Relaxed structures from a DFT study of BuPO3H2 adsorbed on Si0.5Ge0.5(100)-(2×1), with one H on each dimer atom

They can include metastable forms and reference structures, such as a clean host or a free molecule. Learned potentials proposed many of the starting structures, and made any amorphous part.

A slab (C4Ge56H59O3PSi56), relaxed in r2SCAN+rVV10 with the first 64 atoms held:
179
Lattice="15.6507 0 0 0 15.6507 0 0 0 35" pbc="T T F"
H 3.106 1.932 5.044
H 12.511 1.949 5.015
H 0.802 1.977 5.049
H 4.72 1.985 5.044
H 7.021 1.953 5.046
H 8.6 1.961 5.017
H 10.97 1.971 5.021
H 14.876 1.952 5.017
H 0.786 5.855 5
H 3.148 5.877 5.029
H 4.722 5.863 5.037
H 7.016 5.871 5.036
H 8.607 5.855 5.006
H 10.966 5.875 5.018
H 12.543 5.861 5.042
H 14.841 5.87 5.036
H 0.775 9.786 5.017
H 3.144 9.796 5.021
H 4.685 9.774 5.015
H 7.051 9.777 5.017
H 8.627 9.803 5.049
H 10.931 9.757 5.044
H 12.545 9.81 5.044
H 14.847 9.778 5.046
H 0.782 13.68 5.006
H 3.14 13.701 5.018
H 4.718 13.687 5.042
H 7.015 13.696 5.036
H 8.612 13.68 5
H 10.973 13.703 5.029
H 12.547 13.688 5.037
H 14.841 13.697 5.036
Si 1.956 1.956 5.959
Si 5.869 1.956 5.959
Ge 9.782 1.956 5.959
Ge 13.694 1.956 5.959
Ge 1.956 5.869 5.959
Si 5.869 5.869 5.959
Ge 9.782 5.869 5.959
Si 13.694 5.869 5.959
Ge 1.956 9.782 5.959
Ge 5.869 9.782 5.959
Si 9.782 9.782 5.959
Si 13.694 9.782 5.959
Ge 1.956 13.694 5.959
Si 5.869 13.694 5.959
Ge 9.782 13.694 5.959
Si 13.694 13.694 5.959
Ge 1.956 0 7.343
Si 5.869 0 7.343
Si 9.782 0 7.343
Si 13.694 0 7.343
Si 1.956 3.913 7.343
Ge 5.869 3.913 7.343
Ge 9.782 3.913 7.343
Ge 13.694 3.913 7.343
Si 1.956 7.825 7.343
Si 5.869 7.825 7.343
Ge 9.782 7.825 7.343
Si 13.694 7.825 7.343
Ge 1.956 11.738 7.343
Ge 5.869 11.738 7.343
Si 9.782 11.738 7.343
Ge 13.694 11.738 7.343
Ge 7.825 -0.002 8.722
Ge 0.025 3.915 8.742
Si 11.74 3.937 8.713
Si 3.891 3.959 8.703
Ge -0.001 7.828 8.721
Si 3.914 7.77 8.675
Si 11.765 7.794 8.687
Ge 7.85 11.747 8.743
Si 3.915 11.766 8.719
Si 11.717 11.79 8.704
Si 3.94 15.617 8.692
Si 11.739 15.592 8.676
Ge 7.822 3.954 8.784
Ge 7.796 7.793 8.758
Ge 15.646 11.782 8.791
Ge 15.62 15.614 8.764
Ge 11.76 1.933 9.985
Ge 3.932 1.953 9.991
Ge 3.93 9.761 9.989
Ge 11.761 9.781 9.985
Si 15.635 1.949 10.061
Si 7.804 1.959 10.057
Si 3.941 5.874 10.128
Si 7.803 9.779 10.055
Si 15.634 9.786 10.063
Si 11.766 13.7 10.141
Si 7.796 5.882 10.222
Ge 11.756 5.873 10.164
Ge 15.638 5.876 10.215
Ge 3.924 13.7 10.182
Ge 7.81 13.702 10.228
Si 15.628 13.707 10.242
Ge 1.948 1.905 11.38
Si 5.877 1.938 11.354
Ge 9.774 1.952 11.364
Si 13.701 1.966 11.355
Ge 1.948 9.795 11.377
Si 5.874 9.791 11.355
Ge 9.773 9.755 11.363
Si 13.701 9.757 11.354
Ge 2.011 5.871 11.601
Si 5.849 5.899 11.567
Ge 9.76 5.903 11.632
Si 13.683 5.866 11.633
Ge 9.836 13.698 11.621
Si 13.674 13.723 11.585
Ge 1.936 13.732 11.671
Si 5.857 13.696 11.653
Si 5.872 0.117 12.849
Si 13.706 0.126 12.826
Ge 5.849 3.825 12.838
Si 13.674 3.803 12.833
Si 5.887 7.94 12.811
Si 13.692 7.925 12.837
Si 5.851 11.62 12.845
Ge 13.66 11.636 12.85
Ge 1.979 3.799 12.91
Ge 9.807 3.814 12.93
Ge 1.957 7.925 12.931
Si 9.766 7.946 12.91
Ge 9.799 11.618 12.932
Si 1.953 0.115 12.964
Ge 9.779 0.11 12.952
Ge 1.992 11.646 12.973
Si 7.771 0.714 14.114
Si 15.622 0.723 14.068
Ge 3.941 0.758 14.132
Si 3.937 3.193 14.12
Si 11.797 3.213 14.112
Ge 15.6 3.174 14.114
Si 7.799 8.511 14.068
Ge 11.751 8.538 14.121
Si 15.597 8.496 14.1
Ge 3.985 8.566 14.134
Ge 15.622 10.941 14.136
Si 3.98 11.005 14.123
Ge 7.771 10.963 14.126
Si 11.754 10.981 14.139
Ge 11.805 0.769 14.151
Ge 7.8 3.161 14.155
O 2.111 13.71 15.314
H 7.723 0.193 15.512
H 15.514 0.225 15.479
H 3.977 3.728 15.513
H 11.842 3.758 15.501
H 7.75 7.975 15.461
H 11.79 7.972 15.55
H 15.547 7.974 15.498
H 4.065 11.489 15.527
H 11.801 11.503 15.537
H 11.869 0.226 15.587
H 4.028 0.266 15.576
H 7.752 3.693 15.597
H 15.557 3.692 15.562
H 4.045 8.013 15.568
H 15.503 11.395 15.612
H 7.729 11.466 15.578
H 4.856 13.67 16.28
H 0.281 12.583 16.73
H 7.399 13.61 16.672
H 1.303 0.243 16.814
P 1.997 13.863 16.779
O 1.933 15.359 17.317
O 0.667 13.209 17.367
C 4.719 13.744 17.365
H 3.312 12.107 17.589
H 4.761 14.81 17.61
C 3.345 13.19 17.744
C 7.213 13.614 17.749
H 5.835 11.954 17.762
C 5.854 13.008 18.066
H 7.268 14.651 18.088
H 8.022 13.06 18.227
H 3.123 13.367 18.8
H 5.683 13.02 19.148

A slab (C4Ge56H59O3PSi56), relaxed in r2SCAN+rVV10 with the first 64 atoms held:
179
Lattice="15.6507 0 0 0 15.6507 0 0 0 35" pbc="T T F"
H 3.106 1.932 5.044
H 12.511 1.949 5.015
H 0.802 1.977 5.049
H 4.72 1.985 5.044
H 7.021 1.953 5.046
H 8.6 1.961 5.017
H 10.97 1.971 5.021
H 14.876 1.952 5.017
H 0.786 5.855 5
H 3.148 5.877 5.029
H 4.722 5.863 5.037
H 7.016 5.871 5.036
H 8.607 5.855 5.006
H 10.966 5.875 5.018
H 12.543 5.861 5.042
H 14.841 5.87 5.036
H 0.775 9.786 5.017
H 3.144 9.796 5.021
H 4.685 9.774 5.015
H 7.051 9.777 5.017
H 8.627 9.803 5.049
H 10.931 9.757 5.044
H 12.545 9.81 5.044
H 14.847 9.778 5.046
H 0.782 13.68 5.006
H 3.14 13.701 5.018
H 4.718 13.687 5.042
H 7.015 13.696 5.036
H 8.612 13.68 5
H 10.973 13.703 5.029
H 12.547 13.688 5.037
H 14.841 13.697 5.036
Si 1.956 1.956 5.959
Si 5.869 1.956 5.959
Ge 9.782 1.956 5.959
Ge 13.694 1.956 5.959
Ge 1.956 5.869 5.959
Si 5.869 5.869 5.959
Ge 9.782 5.869 5.959
Si 13.694 5.869 5.959
Ge 1.956 9.782 5.959
Ge 5.869 9.782 5.959
Si 9.782 9.782 5.959
Si 13.694 9.782 5.959
Ge 1.956 13.694 5.959
Si 5.869 13.694 5.959
Ge 9.782 13.694 5.959
Si 13.694 13.694 5.959
Ge 1.956 0 7.343
Si 5.869 0 7.343
Si 9.782 0 7.343
Si 13.694 0 7.343
Si 1.956 3.913 7.343
Ge 5.869 3.913 7.343
Ge 9.782 3.913 7.343
Ge 13.694 3.913 7.343
Si 1.956 7.825 7.343
Si 5.869 7.825 7.343
Ge 9.782 7.825 7.343
Si 13.694 7.825 7.343
Ge 1.956 11.738 7.343
Ge 5.869 11.738 7.343
Si 9.782 11.738 7.343
Ge 13.694 11.738 7.343
Ge 7.826 0.001 8.72
Ge 0.025 3.921 8.745
Si 11.741 3.939 8.715
Si 3.891 3.965 8.707
Ge 0 7.823 8.724
Si 3.913 7.765 8.679
Si 11.765 7.792 8.689
Ge 7.851 11.742 8.74
Si 3.915 11.76 8.715
Si 11.716 11.787 8.701
Si 3.94 15.622 8.689
Si 11.739 15.593 8.673
Ge 7.82 3.955 8.788
Ge 7.794 7.789 8.762
Ge 15.646 11.776 8.787
Ge 15.62 15.619 8.761
Ge 11.758 1.933 9.984
Ge 3.933 1.957 9.991
Ge 3.93 9.757 9.989
Ge 11.761 9.78 9.986
Si 7.802 1.96 10.06
Si 15.633 1.953 10.059
Si 3.932 5.873 10.148
Si 7.802 9.776 10.055
Si 15.634 9.783 10.063
Si 11.762 13.698 10.13
Ge -0.001 5.875 10.233
Si 7.788 5.88 10.236
Ge 11.757 5.873 10.174
Ge 3.933 13.698 10.164
Ge 7.816 13.701 10.216
Si 15.616 13.705 10.225
Ge 1.948 1.946 11.376
Si 5.875 1.935 11.359
Ge 9.773 1.952 11.365
Si 13.699 1.961 11.353
Ge 1.948 9.759 11.377
Si 5.874 9.79 11.356
Ge 9.773 9.752 11.363
Si 13.701 9.762 11.354
Ge 2.013 5.873 11.648
Si 5.84 5.896 11.591
Ge 9.757 5.903 11.642
Si 13.69 5.867 11.645
Ge 1.933 13.727 11.626
Si 5.865 13.692 11.632
Ge 9.837 13.695 11.611
Si 13.666 13.72 11.571
Si 5.874 0.099 12.837
Si 13.703 0.113 12.815
Si 13.669 3.794 12.837
Si 13.691 7.936 12.844
Si 5.88 7.952 12.829
Si 5.855 11.629 12.831
Ge 13.662 11.643 12.846
Si 1.943 0.116 12.899
Ge 9.779 0.102 12.943
Ge 5.84 3.809 12.861
Ge 9.803 3.808 12.939
Si 9.763 7.949 12.918
Ge 1.984 11.639 12.919
Ge 9.8 11.619 12.925
Ge 1.985 3.803 12.969
Ge 1.964 7.925 12.989
Ge 3.928 0.698 14.113
Si 7.771 0.688 14.11
Si 15.624 0.667 14.06
Ge 11.805 0.756 14.145
Si 3.938 3.136 14.149
Ge 15.592 3.117 14.103
Si 11.794 3.199 14.116
Si 7.798 8.527 14.077
Ge 11.749 8.548 14.126
Si 15.59 8.55 14.1
Ge 7.77 10.981 14.123
Si 11.754 10.992 14.135
Ge 15.626 10.995 14.148
Si 3.974 11.05 14.104
Ge 7.799 3.135 14.163
Ge 3.989 8.612 14.159
O 2.038 5.857 15.321
H 3.966 0.126 15.54
H 15.574 0.143 15.457
H 7.723 0.152 15.503
H 11.845 3.74 15.507
H 7.75 7.996 15.472
H 15.476 8.051 15.509
H 11.797 11.516 15.531
H 4.016 11.604 15.49
H 11.867 0.209 15.58
H 4.02 3.605 15.559
H 7.754 3.648 15.612
H 15.484 3.561 15.582
H 11.794 7.985 15.555
H 4.082 8.115 15.604
H 7.731 11.507 15.568
H 15.577 11.516 15.596
H 4.734 5.789 16.376
H 0.126 4.809 16.703
H 7.258 5.7 16.843
P 1.884 6.03 16.78
H 1.262 8.085 16.803
O 0.502 5.449 17.33
O 1.872 7.53 17.309
C 4.568 5.838 17.458
H 3.119 4.227 17.606
H 4.625 6.896 17.73
H 5.646 4.021 17.836
C 3.172 5.306 17.785
C 7.044 5.663 17.913
C 5.67 5.064 18.171
H 7.102 6.685 18.295
H 7.834 5.082 18.39
H 2.919 5.47 18.836
H 5.466 5.047 19.246

A slab (C4Ge56H59O3PSi56), relaxed in r2SCAN+rVV10 with the first 64 atoms held:
179
Lattice="15.6507 0 0 0 15.6507 0 0 0 35" pbc="T T F"
H 3.106 1.932 5.044
H 12.511 1.949 5.015
H 0.802 1.977 5.049
H 4.72 1.985 5.044
H 7.021 1.953 5.046
H 8.6 1.961 5.017
H 10.97 1.971 5.021
H 14.876 1.952 5.017
H 0.786 5.855 5
H 3.148 5.877 5.029
H 4.722 5.863 5.037
H 7.016 5.871 5.036
H 8.607 5.855 5.006
H 10.966 5.875 5.018
H 12.543 5.861 5.042
H 14.841 5.87 5.036
H 0.775 9.786 5.017
H 3.144 9.796 5.021
H 4.685 9.774 5.015
H 7.051 9.777 5.017
H 8.627 9.803 5.049
H 10.931 9.757 5.044
H 12.545 9.81 5.044
H 14.847 9.778 5.046
H 0.782 13.68 5.006
H 3.14 13.701 5.018
H 4.718 13.687 5.042
H 7.015 13.696 5.036
H 8.612 13.68 5
H 10.973 13.703 5.029
H 12.547 13.688 5.037
H 14.841 13.697 5.036
Si 1.956 1.956 5.959
Si 5.869 1.956 5.959
Ge 9.782 1.956 5.959
Ge 13.694 1.956 5.959
Ge 1.956 5.869 5.959
Si 5.869 5.869 5.959
Ge 9.782 5.869 5.959
Si 13.694 5.869 5.959
Ge 1.956 9.782 5.959
Ge 5.869 9.782 5.959
Si 9.782 9.782 5.959
Si 13.694 9.782 5.959
Ge 1.956 13.694 5.959
Si 5.869 13.694 5.959
Ge 9.782 13.694 5.959
Si 13.694 13.694 5.959
Ge 1.956 0 7.343
Si 5.869 0 7.343
Si 9.782 0 7.343
Si 13.694 0 7.343
Si 1.956 3.913 7.343
Ge 5.869 3.913 7.343
Ge 9.782 3.913 7.343
Ge 13.694 3.913 7.343
Si 1.956 7.825 7.343
Si 5.869 7.825 7.343
Ge 9.782 7.825 7.343
Si 13.694 7.825 7.343
Ge 1.956 11.738 7.343
Ge 5.869 11.738 7.343
Si 9.782 11.738 7.343
Ge 13.694 11.738 7.343
Ge 7.825 -0.001 8.721
Ge 0.025 3.914 8.743
Si 11.74 3.937 8.713
Si 3.891 3.96 8.704
Ge 0 7.828 8.72
Si 3.914 7.77 8.674
Si 11.764 7.795 8.686
Ge 7.85 11.746 8.742
Si 3.914 11.766 8.718
Si 11.717 11.79 8.705
Si 3.939 15.617 8.692
Si 11.739 15.591 8.676
Ge 7.822 3.955 8.784
Ge 7.795 7.794 8.758
Ge 15.646 11.781 8.791
Ge 15.62 15.614 8.764
Ge 11.761 1.933 9.985
Ge 3.931 1.952 9.991
Ge 3.93 9.76 9.988
Ge 11.762 9.781 9.985
Si 15.634 1.948 10.062
Si 7.806 1.96 10.057
Si 3.941 5.874 10.129
Si 7.803 9.779 10.056
Si 15.633 9.785 10.063
Si 11.768 13.7 10.142
Si 7.794 5.883 10.224
Ge 11.754 5.874 10.162
Ge 15.638 5.876 10.214
Ge 3.919 13.699 10.182
Ge 7.813 13.702 10.226
Si 15.624 13.707 10.242
Ge 1.949 1.904 11.382
Si 5.877 1.94 11.353
Ge 9.775 1.952 11.364
Si 13.7 1.966 11.356
Ge 1.949 9.793 11.375
Si 5.873 9.79 11.355
Ge 9.774 9.755 11.362
Si 13.7 9.759 11.355
Ge 2.013 5.872 11.602
Si 5.848 5.901 11.572
Ge 9.757 5.905 11.631
Si 13.681 5.868 11.627
Si 5.857 13.694 11.645
Ge 9.838 13.698 11.621
Si 13.674 13.722 11.592
Ge 1.929 13.727 11.672
Si 5.881 0.114 12.841
Si 13.71 0.128 12.83
Ge 5.85 3.823 12.843
Si 13.674 3.808 12.827
Si 5.886 7.945 12.818
Si 13.693 7.924 12.833
Si 5.855 11.622 12.842
Ge 1.973 3.8 12.911
Ge 9.805 3.815 12.929
Ge 1.951 7.926 12.931
Si 9.764 7.947 12.91
Ge 9.802 11.617 12.931
Ge 13.669 11.632 12.856
Si 1.929 0.11 12.966
Ge 9.781 0.11 12.952
Ge 1.966 11.641 12.972
Si 7.774 0.708 14.117
Si 15.613 0.729 14.089
Ge 3.935 0.757 14.101
Ge 11.808 0.779 14.147
Si 3.932 3.195 14.121
Si 11.797 3.22 14.107
Ge 15.593 3.177 14.113
Si 7.8 8.519 14.073
Ge 11.752 8.534 14.117
Si 15.592 8.499 14.099
Ge 3.978 8.57 14.137
Si 3.971 11.011 14.103
Ge 7.773 10.972 14.128
Si 11.757 10.976 14.135
Ge 7.802 3.157 14.159
Ge 15.614 10.94 14.166
O 1.77 13.727 15.321
H 7.718 0.173 15.51
H 15.512 0.26 15.498
H 3.976 3.706 15.523
H 11.842 3.763 15.497
H 7.752 7.981 15.465
H 11.791 7.969 15.546
H 15.545 7.954 15.489
H 4.065 11.523 15.51
H 11.797 11.482 15.537
H 4.06 0.269 15.563
H 11.869 0.255 15.591
H 7.752 3.689 15.602
H 15.552 3.711 15.554
H 4.04 8.032 15.576
H 15.531 11.409 15.62
H 7.729 11.494 15.574
H 14.649 13.717 16.273
H 12.101 13.741 16.666
H 2.586 11.543 16.801
P 1.865 13.565 16.787
H 3.58 14.844 16.753
O 1.95 12.065 17.311
C 14.785 13.637 17.357
O 3.171 14.245 17.4
H 14.756 12.569 17.594
H 0.518 15.292 17.598
C 12.288 13.732 17.742
C 0.498 14.207 17.745
H 13.645 15.409 17.769
H 12.246 12.692 18.074
C 13.639 14.353 18.063
H 11.472 14.272 18.226
H 0.718 14.026 18.802
H 13.81 14.334 19.145

A slab (C4Ge56H59O3PSi56), relaxed in r2SCAN+rVV10 with the first 64 atoms held:
179
Lattice="15.6507 0 0 0 15.6507 0 0 0 35" pbc="T T F"
H 3.106 1.932 5.044
H 12.511 1.949 5.015
H 0.802 1.977 5.049
H 4.72 1.985 5.044
H 7.021 1.953 5.046
H 8.6 1.961 5.017
H 10.97 1.971 5.021
H 14.876 1.952 5.017
H 0.786 5.855 5
H 3.148 5.877 5.029
H 4.722 5.863 5.037
H 7.016 5.871 5.036
H 8.607 5.855 5.006
H 10.966 5.875 5.018
H 12.543 5.861 5.042
H 14.841 5.87 5.036
H 0.775 9.786 5.017
H 3.144 9.796 5.021
H 4.685 9.774 5.015
H 7.051 9.777 5.017
H 8.627 9.803 5.049
H 10.931 9.757 5.044
H 12.545 9.81 5.044
H 14.847 9.778 5.046
H 0.782 13.68 5.006
H 3.14 13.701 5.018
H 4.718 13.687 5.042
H 7.015 13.696 5.036
H 8.612 13.68 5
H 10.973 13.703 5.029
H 12.547 13.688 5.037
H 14.841 13.697 5.036
Si 1.956 1.956 5.959
Si 5.869 1.956 5.959
Ge 9.782 1.956 5.959
Ge 13.694 1.956 5.959
Ge 1.956 5.869 5.959
Si 5.869 5.869 5.959
Ge 9.782 5.869 5.959
Si 13.694 5.869 5.959
Ge 1.956 9.782 5.959
Ge 5.869 9.782 5.959
Si 9.782 9.782 5.959
Si 13.694 9.782 5.959
Ge 1.956 13.694 5.959
Si 5.869 13.694 5.959
Ge 9.782 13.694 5.959
Si 13.694 13.694 5.959
Ge 1.956 0 7.343
Si 5.869 0 7.343
Si 9.782 0 7.343
Si 13.694 0 7.343
Si 1.956 3.913 7.343
Ge 5.869 3.913 7.343
Ge 9.782 3.913 7.343
Ge 13.694 3.913 7.343
Si 1.956 7.825 7.343
Si 5.869 7.825 7.343
Ge 9.782 7.825 7.343
Si 13.694 7.825 7.343
Ge 1.956 11.738 7.343
Ge 5.869 11.738 7.343
Si 9.782 11.738 7.343
Ge 13.694 11.738 7.343
Ge 7.826 0.002 8.719
Ge 0.025 3.921 8.745
Si 11.741 3.94 8.716
Si 3.891 3.965 8.707
Ge 0 7.823 8.725
Si 3.913 7.766 8.678
Si 11.766 7.792 8.69
Ge 7.851 11.744 8.74
Si 3.915 11.762 8.715
Si 11.716 11.787 8.702
Si 3.94 15.622 8.688
Si 11.738 15.594 8.673
Ge 7.821 3.956 8.787
Ge 7.795 7.79 8.761
Ge 15.646 11.777 8.787
Ge 15.62 15.62 8.76
Ge 11.761 1.934 9.985
Ge 3.932 1.957 9.989
Ge 3.93 9.758 9.988
Ge 11.764 9.78 9.986
Si 7.805 1.96 10.059
Si 15.633 1.954 10.06
Si 3.93 5.874 10.147
Si 7.805 9.777 10.054
Si 15.633 9.782 10.064
Si 11.763 13.699 10.13
Si 7.792 5.881 10.234
Ge 11.761 5.874 10.177
Ge 15.646 5.876 10.233
Ge 3.933 13.7 10.164
Ge 7.816 13.703 10.216
Si 15.617 13.707 10.223
Ge 1.949 1.946 11.375
Si 5.875 1.933 11.355
Ge 9.775 1.953 11.364
Si 13.7 1.964 11.355
Ge 1.949 9.759 11.378
Si 5.875 9.794 11.352
Ge 9.775 9.754 11.363
Si 13.702 9.761 11.357
Ge 2.01 5.87 11.648
Si 5.842 5.897 11.584
Ge 9.76 5.904 11.643
Ge 1.934 13.73 11.626
Si 5.865 13.695 11.633
Ge 9.836 13.699 11.611
Si 13.666 13.723 11.57
Si 13.691 5.867 11.652
Si 5.877 0.104 12.84
Si 13.705 0.115 12.813
Si 13.68 3.793 12.844
Si 5.891 7.951 12.821
Si 5.857 11.631 12.831
Ge 13.665 11.647 12.842
Si 1.937 0.119 12.9
Ge 9.78 0.106 12.945
Ge 5.849 3.811 12.852
Ge 9.807 3.809 12.938
Si 13.699 7.938 12.851
Si 9.767 7.951 12.918
Ge 1.977 11.642 12.918
Ge 9.801 11.623 12.923
Ge 1.963 3.801 12.969
Ge 1.942 7.922 12.988
Ge 3.925 0.699 14.111
Si 7.772 0.695 14.114
Si 15.622 0.675 14.062
Ge 11.808 0.755 14.143
Si 3.936 3.14 14.123
Ge 15.587 3.122 14.136
Si 11.798 3.198 14.114
Si 7.802 8.53 14.076
Ge 3.984 8.62 14.123
Ge 11.752 8.557 14.124
Si 15.588 8.552 14.125
Ge 7.773 10.983 14.123
Si 11.757 10.999 14.13
Si 3.971 11.06 14.1
Ge 7.803 3.144 14.165
Ge 15.623 10.996 14.15
O 1.81 5.87 15.323
H 3.966 0.143 15.545
H 15.575 0.129 15.452
H 7.723 0.157 15.506
H 4.038 3.627 15.538
H 11.842 3.729 15.509
H 7.748 7.995 15.47
H 15.497 8.072 15.531
H 11.798 11.522 15.528
H 4.018 11.59 15.495
H 11.868 0.209 15.578
H 15.511 3.59 15.591
H 7.75 3.674 15.608
H 11.792 8.01 15.559
H 4.117 8.147 15.591
H 7.73 11.509 15.568
H 15.575 11.534 15.591
H 14.722 5.896 16.33
H 3.674 6.956 16.722
H 2.599 3.671 16.817
P 1.933 5.711 16.787
H 12.183 5.946 16.771
O 1.976 4.214 17.321
C 14.877 5.839 17.413
O 3.28 6.343 17.364
H 0.633 7.482 17.589
H 14.841 4.777 17.674
C 12.39 5.962 17.843
C 0.603 6.401 17.763
H 13.759 7.63 17.803
C 13.751 6.581 18.123
H 12.348 4.931 18.201
H 11.587 6.52 18.328
H 0.842 6.242 18.819
H 13.943 6.587 19.202

A slab (C4Ge56H59O3PSi56), relaxed in r2SCAN+rVV10 with the first 64 atoms held:
179
Lattice="15.6507 0 0 0 15.6507 0 0 0 35" pbc="T T F"
H 3.106 1.932 5.044
H 12.511 1.949 5.015
H 0.802 1.977 5.049
H 4.72 1.985 5.044
H 7.021 1.953 5.046
H 8.6 1.961 5.017
H 10.97 1.971 5.021
H 14.876 1.952 5.017
H 0.786 5.855 5
H 3.148 5.877 5.029
H 4.722 5.863 5.037
H 7.016 5.871 5.036
H 8.607 5.855 5.006
H 10.966 5.875 5.018
H 12.543 5.861 5.042
H 14.841 5.87 5.036
H 0.775 9.786 5.017
H 3.144 9.796 5.021
H 4.685 9.774 5.015
H 7.051 9.777 5.017
H 8.627 9.803 5.049
H 10.931 9.757 5.044
H 12.545 9.81 5.044
H 14.847 9.778 5.046
H 0.782 13.68 5.006
H 3.14 13.701 5.018
H 4.718 13.687 5.042
H 7.015 13.696 5.036
H 8.612 13.68 5
H 10.973 13.703 5.029
H 12.547 13.688 5.037
H 14.841 13.697 5.036
Si 1.956 1.956 5.959
Si 5.869 1.956 5.959
Ge 9.782 1.956 5.959
Ge 13.694 1.956 5.959
Ge 1.956 5.869 5.959
Si 5.869 5.869 5.959
Ge 9.782 5.869 5.959
Si 13.694 5.869 5.959
Ge 1.956 9.782 5.959
Ge 5.869 9.782 5.959
Si 9.782 9.782 5.959
Si 13.694 9.782 5.959
Ge 1.956 13.694 5.959
Si 5.869 13.694 5.959
Ge 9.782 13.694 5.959
Si 13.694 13.694 5.959
Ge 1.956 0 7.343
Si 5.869 0 7.343
Si 9.782 0 7.343
Si 13.694 0 7.343
Si 1.956 3.913 7.343
Ge 5.869 3.913 7.343
Ge 9.782 3.913 7.343
Ge 13.694 3.913 7.343
Si 1.956 7.825 7.343
Si 5.869 7.825 7.343
Ge 9.782 7.825 7.343
Si 13.694 7.825 7.343
Ge 1.956 11.738 7.343
Ge 5.869 11.738 7.343
Si 9.782 11.738 7.343
Ge 13.694 11.738 7.343
Ge 0.025 3.909 8.74
Si 11.735 3.925 8.704
Si 3.894 3.959 8.698
Ge 0 7.822 8.721
Si 3.907 7.787 8.688
Si 11.77 7.811 8.699
Ge 7.851 11.747 8.74
Si 3.911 11.757 8.725
Si 11.72 11.781 8.712
Si 3.944 15.623 8.68
Ge 7.826 15.648 8.721
Si 11.735 15.593 8.667
Ge 7.821 3.953 8.787
Ge 7.795 7.79 8.759
Ge 15.647 11.784 8.792
Ge 15.62 15.608 8.761
Ge 11.759 1.927 9.983
Ge 3.937 1.954 9.985
Ge 3.888 9.768 10.043
Ge 11.802 9.789 10.038
Si 15.628 1.944 10.056
Si 7.803 1.957 10.059
Si 3.949 5.872 10.118
Ge 11.729 5.861 10.134
Si 7.805 9.778 10.052
Si 15.631 9.781 10.059
Si 11.762 13.707 10.12
Si 7.791 5.88 10.23
Ge 15.638 5.867 10.213
Ge 3.939 13.709 10.153
Ge 7.817 13.701 10.225
Si 15.621 13.707 10.243
Ge 1.948 1.92 11.363
Si 5.875 1.932 11.356
Ge 9.773 1.947 11.363
Si 13.698 1.949 11.356
Si 5.873 9.794 11.353
Ge 9.777 9.757 11.364
Si 13.765 9.788 11.428
Ge 1.878 9.812 11.457
Si 13.649 5.831 11.584
Ge 2.03 5.858 11.59
Si 5.844 5.894 11.578
Ge 9.756 5.901 11.637
Ge 1.964 13.72 11.623
Si 5.861 13.695 11.635
Ge 9.843 13.692 11.613
Si 13.648 13.709 11.567
Si 5.871 0.106 12.845
Si 13.706 0.102 12.818
Ge 5.843 3.812 12.849
Si 13.67 3.79 12.824
Si 5.891 7.948 12.813
Si 13.65 7.872 12.796
Si 5.857 11.626 12.835
Si 1.94 0.109 12.907
Ge 9.78 0.102 12.946
Ge 1.977 3.793 12.92
Ge 9.806 3.807 12.932
Si 9.766 7.949 12.913
Ge 9.814 11.617 12.934
Ge 13.751 11.687 12.91
Ge 1.98 7.9 12.956
Ge 1.897 11.696 13.009
Ge 3.921 0.715 14.118
Si 7.772 0.697 14.112
Si 15.624 0.683 14.066
Ge 11.809 0.756 14.143
Ge 15.594 3.136 14.103
Si 3.93 3.159 14.128
Si 11.797 3.2 14.108
Si 15.561 7.546 14.102
Si 7.801 8.526 14.074
Ge 11.752 8.548 14.124
Ge 7.777 10.98 14.126
Si 11.791 10.999 14.12
Si 3.957 11.052 14.085
Ge 7.801 3.145 14.159
Ge 4.003 8.598 14.15
Ge 15.597 11.885 14.543
H 15.635 13.449 14.522
H 15.562 6.13 14.57
H 7.723 0.165 15.506
H 15.577 0.198 15.476
H 3.976 3.684 15.525
H 11.847 3.748 15.497
H 7.748 7.986 15.466
H 4.037 11.546 15.497
H 11.796 11.48 15.536
H 3.964 0.16 15.552
H 11.864 0.217 15.582
H 7.752 3.676 15.603
H 15.547 3.668 15.55
H 4.093 8.049 15.585
H 11.801 7.972 15.55
O 15.34 8.393 15.572
H 7.729 11.497 15.574
H 1.625 10.456 15.837
O 1.713 9.681 16.441
H 14.995 10.93 16.518
H 0.879 6.228 16.791
P 0.302 9.097 16.788
H 2.352 7.081 17.221
O 14.993 10.216 17.258
H 1.929 4.012 17.438
C 1.394 6.729 17.616
H 3.421 4.844 17.87
C 0.558 7.928 18.088
C 2.446 4.529 18.25
H 15.218 7.611 18.429
C 1.638 5.724 18.735
H 1.039 8.454 18.917
H 2.615 3.81 19.052
H 0.675 5.388 19.133
H 2.159 6.22 19.561
